Relaxed point defects in AlGa2P3 (P3m1)

Each is one defect in a periodic cell, named by the atoms that it adds and removes. Nearby atoms may have rearranged, and its site needn't be the most stable one. Unless it was free, the lattice is the bulk crystal's, which may come from another functional.

One interstitial H atom (Al8Ga16HP24, net moment 1 μB), relaxed in r2SCAN with the lattice free:
49
Lattice="3.8632 6.6913 0 3.8632 -6.6913 0 0 13.3826 -19.1175" pbc="T T T"
P 3.862 6.678 -16.763
P 1.931 10.024 -16.832
P 5.794 10.024 -16.763
P 3.863 13.369 -16.763
Ga 3.838 8.923 -16.003
Ga 1.931 12.226 -16.003
Ga 5.794 12.254 -15.964
Ga 3.887 15.614 -16.003
P 3.821 8.933 -13.644
P 1.931 12.207 -13.644
P 5.794 12.254 -13.584
P 3.904 15.624 -13.644
Ga 5.794 7.794 -13.137
Ga 3.853 4.453 -12.78
Ga 1.931 7.783 -12.78
Ga 3.872 11.145 -12.78
H 5.794 7.794 -11.43
P 3.862 4.448 -10.381
P 1.931 7.793 -10.381
P 3.863 11.14 -10.381
P 5.794 7.794 -9.837
Al 1.931 10.024 -9.562
Al 1.931 3.405 -9.465
Al 0.062 6.642 -9.465
Al 3.8 6.642 -9.465
P 5.794 3.333 -7.177
P 3.896 -0.033 -7.102
P 1.931 3.372 -7.102
P 3.829 6.659 -7.102
Ga 3.865 2.219 -6.358
Ga 5.794 5.561 -6.358
Ga 3.86 8.91 -6.358
Ga 1.931 5.563 -6.247
P 3.866 2.219 -3.987
P 5.794 5.559 -3.987
P 3.859 8.911 -3.987
P 1.931 5.563 -3.918
Ga 3.857 -2.247 -3.183
Ga 1.931 1.102 -3.201
Ga 5.794 1.109 -3.183
Ga 3.868 4.445 -3.183
P 3.864 -2.243 -0.817
P 1.931 1.102 -0.82
P 5.794 1.1 -0.817
P 3.861 4.449 -0.817
Al 5.794 3.333 -0.061
Al 3.862 -0.013 -0.025
Al 1.931 3.332 -0.025
Al 3.863 6.678 -0.025
